Relaxed structures from a DFT study of the Σ49 (853)[-111] symmetric tilt grain boundary in fcc Rh

They can include metastable forms and reference structures, such as a clean host or a free molecule. Learned potentials proposed many of the starting structures, and made any amorphous part.

The cleaved cell (Rh124, net moment 10.1 μB), relaxed in r2SCAN:
124
Lattice="6.5829 0 0 2.1943 10.8612 0 0 0 37.3356" pbc="T T F"
Rh 2.803 5.632 6.883
Rh 4.987 1.523 7.056
Rh 2.801 8.249 7.248
Rh 4.948 4.159 7.398
Rh 0.544 0.041 7.582
Rh 4.954 6.813 7.768
Rh 7.127 2.715 7.924
Rh 4.925 9.477 8.126
Rh 7.136 5.378 8.25
Rh 2.745 1.255 8.439
Rh 7.128 8.028 8.635
Rh 2.729 3.891 8.803
Rh 7.107 10.656 8.992
Rh 2.727 6.587 9.252
Rh 4.924 2.48 9.43
Rh 2.732 9.263 9.64
Rh 4.949 5.155 9.823
Rh 0.552 1.057 9.995
Rh 4.955 7.823 10.215
Rh 7.144 3.714 10.383
Rh 4.946 10.49 10.588
Rh 7.14 6.381 10.771
Rh 2.745 2.279 10.943
Rh 7.139 9.054 11.147
Rh 2.743 4.936 11.334
Rh 4.926 0.845 11.542
Rh 2.742 7.603 11.723
Rh 4.929 3.493 11.897
Rh 2.739 10.265 12.099
Rh 4.939 6.143 12.285
Rh 0.536 2.034 12.478
Rh 4.932 8.814 12.678
Rh 7.13 4.697 12.847
Rh 2.732 0.596 13.079
Rh 7.137 7.364 13.24
Rh 2.742 3.234 13.42
Rh 7.136 10.026 13.636
Rh 2.755 5.917 13.799
Rh 4.924 1.816 14.039
Rh 2.746 8.602 14.22
Rh 4.946 4.467 14.398
Rh 0.541 0.39 14.632
Rh 4.947 7.164 14.773
Rh 7.115 3.021 14.958
Rh 4.928 9.822 15.214
Rh 7.127 5.704 15.339
Rh 2.715 1.587 15.599
Rh 7.126 8.372 15.722
Rh 2.747 4.219 15.871
Rh 4.942 0.174 16.153
Rh 2.755 6.939 16.265
Rh 4.906 2.797 16.598
Rh 2.723 9.593 16.745
Rh 4.889 5.479 16.828
Rh 0.485 1.311 17.252
Rh 7.163 3.99 17.348
Rh 4.938 8.099 17.289
Rh 2.868 0.112 17.769
Rh 7.27 6.892 17.862
Rh 2.693 2.637 18.113
Rh 7.065 9.383 18.143
Rh 2.654 5.249 18.18
Rh 5.984 2.637 19.223
Rh 5.945 5.249 19.156
Rh 3.774 9.383 19.192
Rh 3.978 6.892 19.473
Rh 6.159 0.112 19.566
Rh 3.872 3.99 19.988
Rh 1.646 8.099 20.047
Rh 3.776 1.311 20.084
Rh 1.598 5.479 20.507
Rh 6.014 9.593 20.59
Rh 1.614 2.797 20.738
Rh 6.047 6.939 21.071
Rh 1.65 0.174 21.183
Rh 6.038 4.219 21.465
Rh 3.834 8.372 21.613
Rh 6.007 1.587 21.737
Rh 3.836 5.704 21.997
Rh 8.219 9.822 22.121
Rh 3.823 3.021 22.377
Rh 1.656 7.164 22.563
Rh 3.833 0.39 22.703
Rh 1.654 4.467 22.937
Rh 6.037 8.602 23.115
Rh 1.633 1.816 23.296
Rh 6.046 5.917 23.537
Rh 3.844 10.026 23.7
Rh 6.033 3.234 23.916
Rh 3.845 7.364 24.096
Rh 6.023 0.596 24.257
Rh 3.839 4.697 24.489
Rh 8.223 8.814 24.657
Rh 3.828 2.034 24.858
Rh 1.648 6.143 25.051
Rh 6.031 10.265 25.236
Rh 1.637 3.493 25.438
Rh 6.033 7.603 25.613
Rh 1.635 0.845 25.793
Rh 6.034 4.936 26.001
Rh 3.847 9.054 26.188
Rh 6.037 2.279 26.392
Rh 3.849 6.381 26.565
Rh 8.238 10.49 26.748
Rh 3.853 3.714 26.952
Rh 1.664 7.823 27.12
Rh 3.844 1.057 27.341
Rh 1.657 5.155 27.513
Rh 6.023 9.263 27.695
Rh 1.632 2.48 27.905
Rh 6.018 6.587 28.083
Rh 3.816 10.656 28.344
Rh 6.02 3.891 28.533
Rh 3.837 8.028 28.7
Rh 6.036 1.255 28.897
Rh 3.844 5.378 29.086
Rh 8.217 9.477 29.21
Rh 3.835 2.715 29.412
Rh 1.663 6.813 29.568
Rh 3.835 0.041 29.754
Rh 1.656 4.159 29.938
Rh 6.092 8.249 30.087
Rh 1.696 1.523 30.28
Rh 6.094 5.632 30.453

The cleaved cell (Rh124, net moment 10.1 μB), relaxed in r2SCAN:
124
Lattice="6.5829 0 0 2.1943 10.8612 0 0 0 37.3356" pbc="T T F"
Rh 7.232 7.002 6.707
Rh 2.792 5.628 7.228
Rh 4.971 1.507 7.411
Rh 2.763 8.243 7.579
Rh 4.917 4.136 7.731
Rh 0.533 0.028 7.938
Rh 4.959 6.809 8.055
Rh 0.543 2.684 8.284
Rh 4.903 9.469 8.46
Rh 7.119 5.321 8.599
Rh 2.731 1.238 8.788
Rh 7.109 8.058 8.997
Rh 2.724 3.868 9.158
Rh 7.107 10.66 9.369
Rh 2.732 6.573 9.61
Rh 4.91 2.468 9.776
Rh 2.734 9.253 9.999
Rh 4.939 5.144 10.168
Rh 0.54 1.047 10.36
Rh 4.948 7.811 10.562
Rh 7.135 3.705 10.731
Rh 4.938 10.47 10.934
Rh 7.126 6.364 11.133
Rh 2.731 2.259 11.301
Rh 7.136 9.036 11.499
Rh 2.736 4.924 11.679
Rh 4.915 0.83 11.906
Rh 2.735 7.586 12.068
Rh 4.923 3.477 12.248
Rh 2.727 10.249 12.46
Rh 4.933 6.127 12.634
Rh 0.528 2.006 12.852
Rh 4.926 8.802 13.032
Rh 7.126 4.676 13.198
Rh 2.724 0.582 13.435
Rh 7.131 7.358 13.594
Rh 2.732 3.219 13.772
Rh 7.126 10.021 14.012
Rh 2.748 5.902 14.149
Rh 4.914 1.805 14.395
Rh 2.736 8.587 14.574
Rh 4.938 4.454 14.752
Rh 0.534 0.372 14.995
Rh 4.938 7.149 15.125
Rh 7.106 3.011 15.314
Rh 4.92 9.804 15.569
Rh 7.12 5.691 15.692
Rh 2.707 1.572 15.96
Rh 7.117 8.354 16.079
Rh 2.739 4.207 16.224
Rh 4.933 0.163 16.518
Rh 2.748 6.925 16.617
Rh 4.897 2.787 16.957
Rh 2.713 9.58 17.101
Rh 4.882 5.468 17.181
Rh 0.474 1.298 17.616
Rh 4.928 8.084 17.645
Rh 7.155 3.977 17.705
Rh 2.862 0.105 18.134
Rh 7.266 6.882 18.22
Rh 2.685 2.627 18.47
Rh 2.648 5.236 18.534
Rh 7.055 9.369 18.503
Rh 5.936 5.239 19.51
Rh 3.766 9.374 19.549
Rh 5.973 2.625 19.581
Rh 3.969 6.883 19.829
Rh 6.148 0.099 19.929
Rh 3.863 3.983 20.346
Rh 3.765 1.299 20.446
Rh 1.639 8.089 20.405
Rh 1.59 5.471 20.861
Rh 6.004 9.58 20.958
Rh 1.604 2.789 21.093
Rh 6.036 6.927 21.429
Rh 1.638 0.166 21.542
Rh 6.029 4.211 21.821
Rh 3.826 8.365 21.968
Rh 5.997 1.577 22.097
Rh 3.826 5.695 22.354
Rh 8.208 9.816 22.484
Rh 3.814 3.012 22.734
Rh 1.647 7.159 22.918
Rh 3.824 0.38 23.058
Rh 1.641 4.458 23.29
Rh 6.027 8.586 23.49
Rh 1.624 1.807 23.652
Rh 6.035 5.901 23.899
Rh 3.832 10.017 24.055
Rh 6.021 3.23 24.271
Rh 3.833 7.35 24.454
Rh 6.012 0.594 24.628
Rh 3.829 4.692 24.848
Rh 8.215 8.802 25.024
Rh 3.815 2.027 25.208
Rh 1.637 6.137 25.4
Rh 6.021 10.255 25.601
Rh 1.627 3.485 25.79
Rh 6.022 7.593 25.965
Rh 1.628 0.839 26.154
Rh 6.034 4.932 26.374
Rh 3.837 9.05 26.534
Rh 6.025 2.265 26.744
Rh 3.843 6.373 26.922
Rh 8.227 10.477 27.113
Rh 3.845 3.702 27.302
Rh 1.646 7.81 27.487
Rh 3.836 1.049 27.682
Rh 1.627 5.151 27.873
Rh 6.009 9.235 28.063
Rh 1.617 2.473 28.259
Rh 6.002 6.545 28.515
Rh 3.812 10.647 28.688
Rh 6.018 3.915 28.883
Rh 3.834 8.011 29.046
Rh 6.026 1.266 29.264
Rh 3.818 5.368 29.383
Rh 8.215 9.468 29.569
Rh 3.841 2.698 29.75
Rh 1.634 6.8 29.907
Rh 3.837 0.048 30.105
Rh 1.695 4.138 30.264
Rh 6.08 8.278 30.436
Rh 1.689 1.517 30.629
